Relaxed structures from a DFT study of a free-standing 1.02 nm thick (100) film of Al3Sc (Pm-3m); 5 atomic layers, both faces Al-terminated, with 6 O atoms/nm² adsorbed in an ordered layer on the top face

They can include metastable forms, forms that only their symmetry keeps from distorting, and reference structures, such as a clean host or a free molecule. Many lattices were held, and may come from another functional.

A film (8 Al, 1 O and 2 Sc atoms), relaxed in PBEsol:
11
Lattice="4.0866 0 0 0 4.0866 0 0 0 23.2" pbc="T T F"
Al 2.05 0.007 7.448
Al 0.009 2.047 7.447
Sc 0.006 0.003 9.522
Al 2.051 2.047 9.485
Al 4.085 2.053 11.541
Al 2.056 4.083 11.541
Al 2.047 2.045 13.544
Sc 0.004 0.002 13.61
Al 2.135 0.184 15.66
Al 0.186 2.133 15.66
O 1.431 1.429 16.704

A film (8 Al, 1 O and 2 Sc atoms), relaxed in r2SCAN:
11
Lattice="4.0866 0 0 0 4.0866 0 0 0 23.2" pbc="T T F"
Al 0.149 1.921 7.432
Al 2.203 3.976 7.432
Al 2.199 1.925 9.465
Sc 0.157 3.968 9.51
Al 0.166 1.931 11.549
Al 2.193 3.958 11.549
Al 2.205 1.919 13.554
Sc 0.162 3.963 13.629
Al 2.112 0.077 15.689
Al 4.047 2.012 15.689
O 2.848 1.276 16.741
